Relaxed crystal structures

BN (R3m), relaxed in HSE06+D3:
{"group": "R3m", "cell": {"a": 2.49, "c": 9.856}, "sites": [["B", "3a", 0, 0, 0], ["N", "3a", 0, 0, 0.3331]]}

BN (P-6m2), relaxed in HSE06+D3:
{"group": "P-6m2", "cell": {"a": 2.49, "c": 6.578}, "sites": [["B", "1a", 0, 0, 0], ["N", "1c", "1/3", "2/3", 0], ["N", "1b", 0, 0, 0.5], ["B", "1f", "2/3", "1/3", 0.5]]}

AlB2N3 (P-62m), relaxed in HSE06+D3:
{"group": "P-62m", "cell": {"a": 4.655, "c": 3.727}, "sites": [["Al", "1a", 0, 0, 0], ["B", "2c", "1/3", "2/3", 0], ["N", "3f", 0.3808, 0, 0]]}

LaB2N3 (P6/mmm), relaxed in HSE06+D3:
{"group": "P6/mmm", "cell": {"a": 4.985, "c": 4.27}, "sites": [["La", "1a", 0, 0, 0], ["B", "2c", "1/3", "2/3", 0], ["N", "3f", 0.5, 0, 0]]}
